Relaxed structures from a DFT study of Cd on Ga's site in free-standing monolayer GaS

They can include metastable forms and reference structures, such as a clean host or a free molecule. Learned potentials proposed many of the starting structures, and made any amorphous part.

A slab (CdGa71S72, charge -1), relaxed in rev-vdW-DF2:
144
Lattice="21.6599 0 0 -10.83 18.7581 0 0 0 21" pbc="T T F"
S 0 2.111 8.049
S -9.003 17.704 8.05
S 7.212 2.085 8.104
S 10.83 2.085 8.1
S 14.448 2.085 8.104
S -1.804 5.203 8.133
S 1.804 5.204 8.133
S 5.411 5.204 8.104
S 9.024 5.21 8.099
S 12.636 5.21 8.099
S 16.249 5.204 8.104
S -3.609 8.337 8.097
S 0 8.335 8.104
S 3.609 8.337 8.097
S 7.22 8.337 8.102
S 10.83 8.338 8.1
S 14.439 8.337 8.101
S -5.415 11.465 8.096
S -1.805 11.463 8.1
S 1.805 11.463 8.101
S 5.415 11.465 8.096
S 9.029 11.47 8.105
S 12.63 11.47 8.105
S -7.227 14.595 8.131
S -3.611 14.59 8.102
S 0 14.59 8.1
S 3.612 14.59 8.103
S 7.226 14.595 8.132
S -5.422 17.72 8.131
S -1.806 17.715 8.095
S 1.806 17.715 8.096
S 5.422 17.72 8.131
S 9.004 17.705 8.051
S 3.59 2.073 8.162
S 18.07 2.074 8.161
S 10.83 14.613 8.161
Ga 0 0.003 9.196
Ga 7.218 0 9.197
Ga 14.442 0 9.197
Ga -1.758 3.105 9.241
Ga 1.758 3.106 9.24
Ga 5.403 3.12 9.211
Ga 9.019 3.123 9.19
Ga 12.641 3.123 9.19
Ga 16.257 3.12 9.211
Ga 7.214 6.248 9.191
Ga 14.446 6.249 9.191
Ga -3.609 6.251 9.199
Ga 0 6.252 9.213
Ga 3.61 6.252 9.199
Ga 10.83 6.253 9.189
Ga -5.412 9.381 9.187
Ga -1.805 9.376 9.192
Ga 1.805 9.376 9.192
Ga 5.412 9.381 9.187
Ga 9.025 9.386 9.191
Ga 12.634 9.386 9.191
Ga -7.221 12.508 9.198
Ga -3.612 12.507 9.191
Ga 0 12.505 9.19
Ga 3.612 12.507 9.191
Ga 7.221 12.507 9.199
Ga 10.83 12.52 9.212
Ga -5.416 15.633 9.21
Ga -1.807 15.633 9.19
Ga 1.807 15.633 9.19
Ga 5.416 15.633 9.211
Ga -9.02 15.684 9.24
Ga 9.021 15.683 9.24
Ga -7.262 18.728 9.24
Ga 7.261 18.729 9.241
Ga 0 18.754 9.186
Ga 12.64 3.124 11.65
Ga 10.83 6.253 11.648
Ga -5.412 9.381 11.646
Ga 5.412 9.381 11.646
Ga 0 12.505 11.648
Ga 0 18.754 11.645
Cd 0 0.002 11.74
Ga 7.234 -0.002 11.653
Ga 14.427 -0.002 11.653
Ga -1.747 3.125 11.716
Ga 1.746 3.125 11.715
Ga 5.401 3.119 11.667
Ga 9.02 3.124 11.65
Ga 16.259 3.118 11.667
Ga 7.215 6.249 11.65
Ga 14.444 6.249 11.65
Ga -3.615 6.265 11.654
Ga 0 6.262 11.672
Ga 3.615 6.266 11.654
Ga -1.805 9.38 11.652
Ga 1.805 9.38 11.652
Ga 9.026 9.385 11.651
Ga 12.634 9.385 11.651
Ga -7.212 12.495 11.653
Ga -3.609 12.504 11.651
Ga 3.609 12.504 11.652
Ga 7.211 12.495 11.654
Ga 10.83 12.523 11.668
Ga -5.407 15.628 11.67
Ga -1.804 15.632 11.65
Ga 1.804 15.632 11.651
Ga 5.407 15.628 11.67
Ga -8.997 15.684 11.714
Ga 8.997 15.683 11.714
Ga -7.25 18.708 11.714
Ga 7.249 18.709 11.715
S 3.604 2.081 12.747
S 7.225 2.084 12.748
S 10.83 2.083 12.735
S 14.435 2.084 12.748
S 18.055 2.081 12.748
S 5.418 5.215 12.749
S 9.027 5.211 12.739
S 12.633 5.211 12.739
S 16.242 5.215 12.749
S 7.22 8.337 12.735
S 10.83 8.335 12.74
S 14.44 8.337 12.736
S -3.615 8.35 12.746
S 3.615 8.35 12.746
S -5.406 11.453 12.745
S -1.803 11.465 12.741
S 1.803 11.465 12.741
S 5.406 11.453 12.746
S 9.022 11.459 12.749
S 12.637 11.46 12.749
S -3.594 14.581 12.749
S 0 14.587 12.74
S 3.594 14.58 12.749
S 10.83 14.597 12.749
S -1.791 17.714 12.744
S 1.791 17.714 12.744
S -1.827 5.256 12.753
S 1.827 5.255 12.752
S 0 8.356 12.751
S -7.192 14.55 12.751
S 7.192 14.55 12.751
S -5.365 17.712 12.751
S 5.365 17.712 12.752
S -8.87 17.627 12.948
S 8.87 17.627 12.947
S 0 2.265 12.951
